Relaxed structures: WSi2N4 on ZrSe3

In the stack, the two sheets are strained by up to about 3% to share a cell.

The stack (N44Se24Si22W11Zr8), relaxed in r2SCAN+rVV10:
109
Lattice="7.594 0 0 0.2759 10.6714 0 0 0 30.5978" pbc="T T F"
Se 0.974 1.884 6.996
Se 4.77 1.884 6.995
Se 1.098 4.878 7.02
Se 4.895 4.879 7.02
Se 1.111 7.22 6.995
Se 4.908 7.22 6.995
Se 1.236 10.215 7.02
Se 5.033 10.215 7.02
Zr 2.866 0.724 8.631
Zr 6.663 0.725 8.631
Zr 3.003 6.06 8.631
Zr 6.8 6.06 8.631
Se 2.935 3.391 9.628
Se 6.733 3.392 9.629
Se 3.074 8.727 9.626
Se 6.872 8.728 9.624
Se 0.969 0.728 10.615
Se 4.766 0.728 10.615
Se 1.107 6.062 10.614
Se 4.904 6.063 10.614
Zr 1.036 3.396 11.613
Zr 4.832 3.394 11.612
Zr 1.176 8.731 11.608
Zr 4.972 8.734 11.606
Se 6.731 2.228 13.239
Se 2.938 4.582 13.219
Se 6.726 4.57 13.228
Se 3.068 7.575 13.244
Se 6.858 7.562 13.222
Se 3.086 9.916 13.221
Se 6.884 9.905 13.222
Se 2.931 2.241 13.256
N 3.577 0.815 16.647
N 0.84 1.786 16.643
N 5.696 2.757 16.646
N 0.227 4.695 16.649
N 5.082 5.667 16.641
N 2.344 6.635 16.648
N 4.468 8.577 16.642
N 1.729 9.546 16.643
N 2.962 3.724 16.653
N 7.205 7.607 16.656
N 6.588 10.518 16.653
Si 1.937 0.493 17.124
Si 6.794 1.464 17.126
Si 4.058 2.432 17.129
Si 1.323 3.402 17.129
Si 6.179 4.374 17.126
Si 3.443 5.344 17.127
Si 0.706 6.313 17.132
Si 5.564 7.284 17.128
Si 2.827 8.254 17.125
Si 7.685 9.225 17.131
Si 4.949 10.194 17.128
N 1.909 0.494 18.861
N 6.768 1.466 18.862
N 4.031 2.434 18.864
N 1.294 3.404 18.864
N 6.151 4.376 18.862
N 3.416 5.345 18.863
N 0.679 6.314 18.866
N 5.535 7.286 18.863
N 2.8 8.256 18.861
N 7.658 9.227 18.865
N 4.921 10.195 18.863
W 0.281 0.172 20.112
W 5.138 1.141 20.112
W 2.402 2.111 20.112
W 7.259 3.082 20.113
W 4.523 4.052 20.113
W 1.787 5.022 20.114
W 6.644 5.992 20.114
W 3.907 6.963 20.112
W 1.171 7.932 20.113
W 6.029 8.903 20.113
W 3.292 9.873 20.111
N 1.909 0.494 21.361
N 6.767 1.465 21.362
N 4.031 2.434 21.362
N 1.294 3.405 21.363
N 6.151 4.375 21.363
N 3.416 5.345 21.363
N 0.679 6.315 21.363
N 5.536 7.286 21.363
N 2.8 8.256 21.362
N 7.658 9.226 21.362
N 4.921 10.196 21.361
Si 1.937 0.493 23.097
Si 6.794 1.463 23.097
Si 4.058 2.433 23.098
Si 1.322 3.402 23.098
Si 6.18 4.373 23.1
Si 3.443 5.344 23.098
Si 0.707 6.314 23.099
Si 5.565 7.285 23.099
Si 2.827 8.254 23.098
Si 7.686 9.225 23.098
Si 4.948 10.195 23.097
N 3.576 0.816 23.581
N 0.84 1.785 23.581
N 5.697 2.755 23.582
N 2.961 3.726 23.582
N 0.225 4.695 23.583
N 5.083 5.666 23.582
N 2.346 6.636 23.582
N 7.204 7.607 23.582
N 4.467 8.577 23.581
N 1.731 9.548 23.581
N 6.588 10.517 23.581
